Relaxed point defects in NaGaP (C2/m)

Each is one defect in a periodic cell, named by the atoms that it adds and removes. Nearby atoms may have rearranged, and its site needn't be the most stable one. Unless it was free, the lattice is the bulk crystal's, which may come from another functional.

Ga in place of one P atom (Ga19Na18P17, charge +2), loosely relaxed in r2SCAN:
54
Lattice="-4.3601 5.8784 -8.241 4.3601 5.8784 8.241 7.3108 0 -8.2944" pbc="T T T"
Na 0.746 5.878 -12.068
Na 4.329 4.014 -11.761
Na 4.329 7.743 -11.762
P 1.939 3.917 -10.597
P 1.939 7.839 -10.597
P 5.397 1.96 -10.037
P 5.397 9.797 -10.037
P -1.518 5.878 -9.917
P 5.269 5.878 -9.898
Ga 2.841 5.878 -9.481
Ga 6.023 3.885 -8.653
Ga 6.023 7.872 -8.653
Ga -3.103 5.878 -7.905
Ga 1.019 5.878 -7.293
Ga 3.118 1.966 -7.157
Ga 3.118 9.79 -7.157
Ga -0.178 3.605 -7.121
Ga -0.178 8.152 -7.121
Ga 3.371 5.878 -6.782
P 4.575 3.875 -6.634
P 4.575 7.881 -6.634
Na 6.461 1.915 -6.17
Na 6.497 5.878 -6.164
Na 6.461 9.841 -6.17
Na -1.033 5.878 -5.078
Na 2.188 4.117 -4.613
Na 2.187 7.639 -4.614
Na 5.048 3.935 -3.791
Na 5.047 7.821 -3.791
Na 8.621 5.878 -3.502
P 6.282 5.878 -2.327
Na 0.863 1.984 -2.16
Na 0.863 9.771 -2.16
Na 0.749 5.878 -1.828
P 2.83 3.956 -1.688
P 2.83 7.8 -1.688
Ga 4.185 1.966 -1.305
Ga 7.292 3.927 -1.303
Ga 7.292 7.829 -1.302
Ga 4.185 9.789 -1.305
Ga 4.217 5.878 -1.14
Ga 10.366 5.878 -0.436
Ga 1.235 3.941 0.376
Ga 1.235 7.815 0.376
Ga 4.351 5.878 1.264
P 8.814 5.878 1.613
P 1.887 1.981 1.723
P 1.915 5.878 1.744
P 1.886 9.776 1.722
P 5.386 3.892 2.345
P 5.385 7.865 2.344
Na 2.997 3.947 3.514
Na 2.998 7.81 3.514
Na 6.656 5.879 3.707

Ga in place of one P atom (Ga19Na18P17, charge +4), loosely relaxed in r2SCAN:
54
Lattice="-4.3601 5.8784 -8.241 4.3601 5.8784 8.241 7.3108 0 -8.2944" pbc="T T T"
Na 0.795 5.878 -12.093
Na 4.322 3.986 -11.792
Na 4.322 7.771 -11.791
P 1.954 3.906 -10.562
P 1.954 7.85 -10.562
P 5.388 1.959 -10.021
P 5.339 5.878 -9.953
P 5.388 9.798 -10.02
P -1.533 5.878 -9.932
Ga 2.896 5.878 -9.595
Ga 5.955 3.869 -8.646
Ga 5.955 7.887 -8.646
Ga -3.114 5.878 -7.895
Ga 0.961 5.879 -7.53
Ga 3.102 1.933 -7.159
Ga 3.102 9.823 -7.158
Ga -0.181 3.598 -7.074
Ga -0.181 8.16 -7.074
Ga 3.392 5.879 -6.987
P 4.496 3.898 -6.606
P 4.496 7.859 -6.606
Na 6.455 1.937 -6.214
Na 6.476 5.878 -6.161
Na 6.455 9.82 -6.214
Na -0.977 5.879 -4.968
Na 2.214 4.057 -4.619
Na 2.214 7.7 -4.619
Na 5.074 3.931 -3.788
Na 5.074 7.825 -3.787
Na 8.594 5.878 -3.513
P 6.275 5.878 -2.311
Na 0.844 1.978 -2.14
Na 0.844 9.778 -2.14
P 2.867 3.914 -1.67
Na 0.826 5.877 -1.718
P 2.866 7.842 -1.67
Ga 4.176 1.933 -1.335
Ga 7.294 3.947 -1.298
Ga 7.295 7.809 -1.298
Ga 4.176 9.823 -1.335
Ga 4.216 5.878 -1.132
Ga 10.351 5.878 -0.428
Ga 1.248 3.899 0.46
Ga 1.248 7.857 0.46
Ga 4.319 5.878 1.265
P 8.824 5.878 1.61
P 1.906 1.941 1.758
P 1.894 5.878 1.758
P 1.906 9.815 1.758
P 5.371 3.921 2.313
P 5.372 7.836 2.312
Na 3.009 3.964 3.548
Na 3.01 7.793 3.548
Na 6.68 5.879 3.71

Ga in place of one P atom (Ga19Na18P17, charge +1, atomic moments summing to 0.5 μB), loosely relaxed in r2SCAN:
54
Lattice="-4.3601 5.8784 -8.241 4.3601 5.8784 8.241 7.3108 0 -8.2944" pbc="T T T"
Na 0.717 5.878 -12.022
Na 4.31 4.001 -11.742
Na 4.31 7.756 -11.742
P 1.918 3.924 -10.562
P 1.918 7.832 -10.562
P 5.394 1.958 -10.049
P 5.394 9.798 -10.049
P -1.528 5.878 -9.923
P 5.264 5.878 -9.911
Ga 2.82 5.878 -9.417
Ga 6.045 3.891 -8.672
Ga 6.045 7.865 -8.672
Ga -3.082 5.878 -7.921
Ga 3.126 1.955 -7.158
Ga 3.126 9.801 -7.157
Ga -0.097 3.713 -7.069
Ga -0.097 8.044 -7.069
Ga 1.093 5.878 -6.926
Ga 3.442 5.878 -6.806
P 4.613 3.858 -6.627
P 4.613 7.899 -6.626
Na 6.52 5.878 -6.158
Na 6.486 1.898 -6.144
Na 6.486 9.859 -6.143
Na -1.132 5.879 -5.059
Na 2.158 4.084 -4.644
Na 2.158 7.673 -4.644
Na 5.02 3.913 -3.775
Na 5.02 7.843 -3.774
Na 8.627 5.878 -3.507
P 6.276 5.878 -2.35
Na 0.853 1.96 -2.197
Na 0.852 9.796 -2.197
Na 0.731 5.878 -1.891
P 2.78 3.957 -1.752
P 2.78 7.799 -1.752
Ga 7.284 3.926 -1.304
Ga 7.284 7.83 -1.304
Ga 4.146 2.001 -1.248
Ga 4.174 5.878 -1.18
Ga 4.145 9.755 -1.248
Ga 10.389 5.878 -0.44
Ga 1.247 3.935 0.327
Ga 1.247 7.822 0.327
Ga 4.372 5.878 1.221
P 8.836 5.878 1.613
P 1.891 1.99 1.694
P 1.92 5.878 1.701
P 1.892 9.767 1.694
P 5.388 3.936 2.315
P 5.388 7.821 2.315
Na 2.992 3.936 3.46
Na 2.993 7.821 3.46
Na 6.661 5.879 3.71

Ga in place of one P atom (Ga19Na18P17, charge +3, atomic moments summing to 0.5 μB), loosely relaxed in r2SCAN:
54
Lattice="-4.3601 5.8784 -8.241 4.3601 5.8784 8.241 7.3108 0 -8.2944" pbc="T T T"
Na 0.779 5.878 -12.078
Na 4.341 4.008 -11.779
Na 4.341 7.748 -11.779
P 1.955 3.911 -10.585
P 1.955 7.845 -10.586
P 5.392 1.96 -10.026
P 5.392 9.796 -10.026
P -1.515 5.878 -9.916
P 5.303 5.878 -9.921
Ga 2.871 5.878 -9.541
Ga 5.985 3.875 -8.643
Ga 5.985 7.881 -8.643
Ga -3.111 5.878 -7.9
Ga 0.972 5.879 -7.435
Ga 3.106 1.942 -7.16
Ga 3.106 9.815 -7.16
Ga -0.178 3.581 -7.104
Ga -0.179 8.176 -7.105
Ga 3.364 5.879 -6.889
P 4.525 3.883 -6.616
P 4.525 7.874 -6.616
Na 6.46 1.931 -6.187
Na 6.479 5.878 -6.17
Na 6.46 9.826 -6.187
Na -0.988 5.879 -5.042
Na 2.197 4.088 -4.623
Na 2.197 7.669 -4.623
Na 5.059 3.933 -3.789
Na 5.059 7.823 -3.789
Na 8.6 5.878 -3.507
P 6.275 5.878 -2.317
Na 0.855 1.979 -2.155
Na 0.855 9.778 -2.155
Na 0.786 5.877 -1.765
P 2.845 3.936 -1.68
P 2.845 7.82 -1.681
Ga 4.19 1.954 -1.317
Ga 7.292 3.939 -1.298
Ga 7.292 7.817 -1.298
Ga 4.19 9.802 -1.316
Ga 4.215 5.878 -1.134
Ga 10.358 5.878 -0.43
Ga 1.235 3.916 0.422
Ga 1.235 7.84 0.422
Ga 4.336 5.878 1.264
P 8.825 5.878 1.617
P 1.902 1.959 1.741
P 1.902 9.797 1.741
P 1.901 5.878 1.751
P 5.378 3.913 2.335
P 5.378 7.843 2.335
Na 3.001 3.958 3.536
Na 3.002 7.799 3.536
Na 6.679 5.878 3.716

Ga in place of one P atom (Ga19Na18P17, charge -1, atomic moments summing to 0.4 μB), relaxed in r2SCAN:
54
Lattice="-4.3601 5.8784 -8.241 4.3601 5.8784 8.241 7.3108 0 -8.2944" pbc="T T T"
Na 0.712 5.879 -12.052
Na 4.282 3.917 -11.805
Na 4.282 7.84 -11.805
P 1.932 3.921 -10.613
P 1.932 7.837 -10.612
P 5.354 1.928 -10.111
P 5.422 5.879 -10.057
P 5.354 9.83 -10.111
P -1.514 5.879 -9.954
Ga 2.96 5.879 -9.576
Ga 6.046 3.849 -8.718
Ga 6.046 7.908 -8.718
Ga -3.052 5.879 -7.874
Ga 3.153 1.982 -7.165
Ga 3.145 5.879 -7.185
Ga 3.153 9.775 -7.165
Ga 0.035 3.926 -7.029
Ga 0.035 7.831 -7.029
P 4.495 3.929 -6.636
P 4.495 7.829 -6.636
Na 6.429 5.879 -6.366
Na 6.469 1.979 -6.242
Na 6.469 9.779 -6.242
P 1.06 5.879 -6.007
Na -1.241 5.879 -4.745
Na 2.248 3.94 -4.509
Na 2.248 7.818 -4.509
Na 5.099 3.96 -3.798
Na 5.1 7.797 -3.798
Na 8.481 5.878 -3.555
P 6.195 5.879 -2.188
Na 0.836 1.962 -2.023
Na 0.836 9.795 -2.023
Na 0.878 5.879 -1.836
P 2.841 3.902 -1.707
P 2.841 7.855 -1.708
Ga 7.29 3.909 -1.311
Ga 7.29 7.848 -1.311
Ga 4.197 1.964 -1.177
Ga 4.197 9.793 -1.177
Ga 4.082 5.879 -1.058
Ga 10.388 5.879 -0.481
Ga 1.242 3.873 0.402
Ga 1.243 7.885 0.401
Ga 4.385 5.879 1.381
P 8.855 5.879 1.583
P 1.935 1.908 1.725
Ga 1.878 5.879 1.681
P 1.935 9.85 1.725
P 5.438 3.901 2.258
P 5.438 7.857 2.258
Na 3.053 3.942 3.456
Na 3.053 7.816 3.456
Na 6.595 5.879 3.72

P in place of one Na atom (Ga18Na17P19, charge +2), relaxed in r2SCAN:
54
Lattice="-4.3601 5.8784 -8.241 4.3601 5.8784 8.241 7.3108 0 -8.2944" pbc="T T T"
Na -0.168 5.872 -12.122
Na 4.358 3.884 -11.708
Na 4.36 7.867 -11.707
P 1.917 3.934 -10.644
P 1.918 7.818 -10.644
P 5.492 1.951 -10.057
P 5.493 9.799 -10.056
P 5.409 5.875 -10
Ga 2.929 5.875 -9.601
P -1.311 5.876 -9.489
Ga 6.045 3.88 -8.681
Ga 6.047 7.869 -8.68
Ga -3.05 5.876 -7.738
Ga 3.296 1.908 -7.211
Ga 3.11 5.875 -7.195
Ga 3.295 9.842 -7.211
Ga -0.066 3.984 -6.938
Ga -0.065 7.766 -6.938
P 4.488 3.91 -6.643
P 4.49 7.84 -6.643
Na 6.448 5.872 -6.442
Na 6.436 1.904 -5.927
P 1.035 5.875 -5.937
Na 6.436 9.844 -5.929
Na -1.326 5.874 -4.706
Na 2.28 3.843 -4.57
Na 2.279 7.907 -4.57
Na 5.134 4.003 -3.809
Na 5.133 7.751 -3.811
Na 8.638 5.875 -3.527
P 6.304 5.876 -2.165
Na 0.993 1.716 -2.126
Na 0.856 5.877 -2.078
Na 0.993 10.038 -2.127
P 2.836 3.887 -1.675
P 2.836 7.865 -1.676
Ga 7.365 3.858 -1.354
Ga 7.365 7.894 -1.354
Ga 4.104 5.877 -1.349
Ga 4.298 2.028 -1.126
Ga 4.298 9.724 -1.125
Ga 10.482 5.876 -0.425
Ga 1.23 3.888 0.396
Ga 1.231 7.861 0.396
Ga 4.232 5.875 1.152
P 8.962 5.875 1.492
P 1.89 5.874 1.708
P 1.897 1.992 1.846
P 1.897 9.759 1.845
P 5.573 4.111 2.145
P 5.574 7.641 2.144
Na 3.174 3.983 3.495
P 5.434 5.877 3.528
Na 3.172 7.767 3.493

P in place of one Na atom (Ga18Na17P19, charge -2), loosely relaxed in r2SCAN:
54
Lattice="-4.3601 5.8784 -8.241 4.3601 5.8784 8.241 7.3108 0 -8.2944" pbc="T T T"
Na 0.675 5.878 -12.029
Na 4.7 4.352 -11.903
Na 4.701 7.393 -11.905
P 2.041 3.924 -10.717
P 2.042 7.829 -10.715
P 5.409 1.982 -10.045
P -1.485 5.876 -10.036
P 5.408 9.771 -10.046
P 5.279 5.875 -9.67
Ga 2.887 5.876 -9.476
Ga 5.985 3.912 -8.558
Ga 5.983 7.84 -8.559
Ga -3.07 5.877 -7.941
Ga 3.094 1.968 -7.191
Ga 3.093 9.787 -7.191
Ga -0.063 3.867 -7.139
Ga -0.064 7.887 -7.139
Ga 3.004 5.876 -7.044
P 4.384 3.906 -6.51
P 4.382 7.848 -6.512
P 0.683 5.878 -6.154
Na 6.393 5.876 -6.182
Na 6.457 1.99 -6.053
Na 6.453 9.762 -6.049
Na 1.902 4.073 -4.427
Na 1.897 7.682 -4.424
P -0.249 5.874 -4.197
Na 4.912 3.919 -3.73
Na 4.907 7.832 -3.732
Na 8.684 5.879 -3.542
P 6.295 5.877 -2.387
Na 0.866 1.995 -2.089
Na 0.864 9.758 -2.088
Na 0.779 5.873 -1.785
P 2.842 3.937 -1.733
P 2.84 7.816 -1.733
Ga 7.332 3.901 -1.366
Ga 7.331 7.853 -1.366
Ga 4.247 1.991 -1.278
Ga 4.246 9.762 -1.279
Ga 4.191 5.876 -1.17
Ga 10.415 5.876 -0.462
Ga 1.248 3.888 0.363
Ga 1.245 7.863 0.362
Ga 4.342 5.876 1.228
P 1.892 1.967 1.601
P 8.845 5.877 1.572
P 1.892 9.785 1.6
P 1.891 5.877 1.746
P 5.359 3.908 2.228
P 5.36 7.844 2.226
Na 3.027 3.753 3.466
Na 3.032 8.004 3.465
Na 6.58 5.877 3.649

P in place of one Na atom (Ga18Na17P19, charge +1, atomic moments summing to 0.5 μB), relaxed in r2SCAN:
54
Lattice="-4.3601 5.8784 -8.241 4.3601 5.8784 8.241 7.3108 0 -8.2944" pbc="T T T"
Na -0.211 5.874 -12.112
Na 4.356 3.878 -11.708
Na 4.356 7.874 -11.706
P 1.909 3.939 -10.669
P 1.908 7.813 -10.67
P 5.492 1.956 -10.058
P 5.492 9.796 -10.058
P 5.41 5.875 -10.016
Ga 2.916 5.876 -9.605
P -1.296 5.876 -9.457
Ga 6.047 3.888 -8.674
Ga 6.045 7.863 -8.674
Ga -3.05 5.876 -7.733
Ga 3.259 1.914 -7.219
Ga 3.115 5.875 -7.199
Ga 3.259 9.837 -7.219
Ga -0.05 3.973 -6.935
Ga -0.051 7.777 -6.935
P 4.488 3.911 -6.637
P 4.488 7.84 -6.636
Na 6.46 5.877 -6.373
Na 6.429 1.891 -5.921
P 1.038 5.876 -5.926
Na 6.43 9.857 -5.923
Na -1.332 5.874 -4.722
Na 2.268 3.837 -4.574
Na 2.268 7.915 -4.574
Na 5.1 3.987 -3.816
Na 5.101 7.765 -3.811
Na 8.67 5.876 -3.542
P 6.319 5.875 -2.287
Na 0.996 1.709 -2.129
Na 0.864 5.875 -2.092
Na 0.996 10.045 -2.129
P 2.833 3.882 -1.697
P 2.833 7.869 -1.697
Ga 7.347 3.872 -1.357
Ga 7.347 7.878 -1.357
Ga 4.145 5.875 -1.326
Ga 4.305 2.035 -1.118
Ga 4.304 9.716 -1.117
Ga 10.466 5.876 -0.425
Ga 1.248 3.895 0.383
Ga 1.247 7.855 0.382
Ga 4.267 5.875 1.097
P 8.946 5.875 1.491
P 1.909 5.876 1.701
P 1.898 1.998 1.849
P 1.899 9.751 1.847
P 5.558 4.135 2.198
P 5.558 7.616 2.198
Na 3.18 4.004 3.496
Na 3.181 7.746 3.497
P 5.516 5.876 3.623

P in place of one Na atom (Ga18Na17P19, charge -1, atomic moments summing to 0.5 μB), loosely relaxed in r2SCAN:
54
Lattice="-4.3601 5.8784 -8.241 4.3601 5.8784 8.241 7.3108 0 -8.2944" pbc="T T T"
Na 0.662 5.876 -12.042
Na 4.696 4.33 -11.878
Na 4.698 7.425 -11.876
P 2.029 3.925 -10.716
P 2.03 7.826 -10.715
P 5.406 1.984 -10.042
P -1.494 5.877 -10.039
P 5.406 9.77 -10.042
P 5.303 5.876 -9.673
Ga 2.883 5.875 -9.515
Ga 5.984 3.9 -8.552
Ga 5.983 7.853 -8.552
Ga -3.09 5.876 -7.926
Ga 3.097 1.964 -7.198
Ga 3.095 9.789 -7.197
Ga -0.073 3.862 -7.135
Ga 3.095 5.875 -7.097
Ga -0.072 7.892 -7.135
P 4.398 3.896 -6.511
P 4.396 7.857 -6.512
P 0.783 5.878 -6.19
Na 6.396 5.878 -6.173
Na 6.46 1.98 -6.021
Na 6.458 9.772 -6.018
Na 1.926 4.01 -4.45
Na 1.92 7.746 -4.447
P -0.253 5.872 -4.28
Na 4.921 3.927 -3.728
Na 4.918 7.819 -3.728
Na 8.675 5.878 -3.527
P 6.289 5.876 -2.366
Na 0.859 1.979 -2.051
Na 0.859 9.776 -2.051
Na 0.775 5.874 -1.794
P 2.833 3.931 -1.708
P 2.833 7.82 -1.706
Ga 7.331 3.896 -1.367
Ga 7.33 7.856 -1.367
Ga 4.234 1.965 -1.296
Ga 4.233 9.788 -1.297
Ga 4.185 5.875 -1.176
Ga 10.399 5.877 -0.455
Ga 1.236 3.886 0.387
Ga 1.235 7.867 0.387
Ga 4.316 5.877 1.226
P 1.891 1.954 1.62
P 8.836 5.876 1.569
P 1.89 9.798 1.62
P 1.882 5.877 1.75
P 5.342 3.913 2.189
P 5.344 7.842 2.188
Na 3.021 3.769 3.463
Na 3.027 7.989 3.465
Na 6.568 5.877 3.637

P in place of one Ga atom (Ga17Na18P19, charge -2), relaxed in r2SCAN:
54
Lattice="-4.3601 5.8784 -8.241 4.3601 5.8784 8.241 7.3108 0 -8.2944" pbc="T T T"
Na 0.886 5.936 -12.197
Na 4.423 3.827 -11.79
Na 4.355 7.92 -11.685
P 1.999 3.85 -10.734
P 1.949 7.844 -10.56
P -1.265 5.903 -10.538
P 5.368 5.821 -10.075
P 5.552 1.841 -9.986
P 5.475 9.768 -9.94
Ga 2.927 5.822 -9.595
Ga 6.066 3.902 -8.658
Ga 6.031 7.762 -8.672
Ga 3.07 1.979 -7.273
Ga -0.124 3.981 -7.203
Ga 3.009 5.828 -7.175
Ga 3.116 9.817 -7.228
P -3.655 5.644 -7.147
Ga -0.19 7.933 -7.016
P 4.412 7.796 -6.666
P 4.431 3.895 -6.632
Na 6.595 1.964 -6.169
Na 6.43 5.861 -6.201
P 0.883 5.873 -5.962
Na 6.313 9.717 -5.953
Na -1.7 5.998 -5.208
Na 2.174 7.94 -4.654
Na 2.039 3.77 -4.497
Na 4.938 3.843 -3.762
Na 4.959 7.756 -3.791
Na 8.633 5.552 -3.75
P 6.325 5.833 -2.45
Na 0.798 5.878 -2.396
P 2.781 7.847 -1.844
P 2.743 3.906 -1.696
Ga 7.336 3.898 -1.354
Ga 7.38 7.786 -1.424
Ga 4.184 9.879 -1.387
Ga 4.148 5.874 -1.262
Na 1.099 10.142 -1.316
Ga 4.15 1.865 -1.211
Na 1.129 1.576 -1.072
Ga 10.227 5.736 -0.229
Ga 1.25 7.736 0.267
Ga 1.321 4.078 0.455
Ga 4.328 5.906 1.113
P 8.713 5.905 1.595
P 1.769 9.6 1.642
P 1.94 6.008 1.708
P 5.294 7.905 2.016
P 5.385 3.96 2.051
P 2.046 2.685 2.229
Na 6.588 5.97 3.437
Na 3.258 7.727 3.662
Na 3.727 3.959 4.067

P in place of one Ga atom (Ga17Na18P19, charge -1, atomic moments summing to 0.5 μB), loosely relaxed in r2SCAN:
54
Lattice="-4.3601 5.8784 -8.241 4.3601 5.8784 8.241 7.3108 0 -8.2944" pbc="T T T"
Na 0.85 5.936 -12.163
Na 4.413 3.824 -11.779
Na 4.324 7.915 -11.703
P 1.978 3.845 -10.722
P 1.936 7.85 -10.561
P -1.299 5.9 -10.449
P 5.359 5.83 -10.084
P 5.543 1.867 -10.002
P 5.468 9.772 -9.964
Ga 2.917 5.827 -9.599
Ga 6.066 3.925 -8.657
Ga 6.021 7.761 -8.683
Ga 3.107 2 -7.267
Ga -0.027 3.98 -7.186
Ga 3.018 5.833 -7.185
Ga 3.132 9.799 -7.231
P -3.694 5.604 -7.063
Ga -0.148 7.936 -7.018
P 4.414 7.786 -6.679
P 4.441 3.915 -6.633
Na 6.571 2.013 -6.175
Na 6.448 5.868 -6.226
P 0.903 5.881 -5.954
Na 6.284 9.655 -5.918
Na -1.661 5.982 -5.167
Na 2.192 7.953 -4.647
Na 2.06 3.794 -4.473
Na 4.946 3.864 -3.77
Na 8.613 5.556 -3.773
Na 4.954 7.72 -3.788
P 6.327 5.838 -2.433
Na 0.795 5.878 -2.4
P 2.782 7.844 -1.836
P 2.754 3.917 -1.686
Ga 7.319 3.905 -1.354
Ga 7.366 7.786 -1.413
Ga 4.164 9.858 -1.384
Na 1.045 10.109 -1.362
Ga 4.152 5.877 -1.25
Ga 4.155 1.89 -1.202
Na 1.086 1.624 -1.097
Ga 10.18 5.776 -0.317
Ga 1.251 7.721 0.23
Ga 1.326 4.104 0.439
Ga 4.352 5.921 1.118
P 8.769 5.898 1.578
P 1.751 9.619 1.604
P 1.956 6.024 1.7
P 5.405 3.977 2.06
P 5.338 7.898 2.053
P 2.023 2.614 2.155
Na 6.611 5.95 3.481
Na 3.295 7.694 3.692
Na 3.69 3.89 4.02
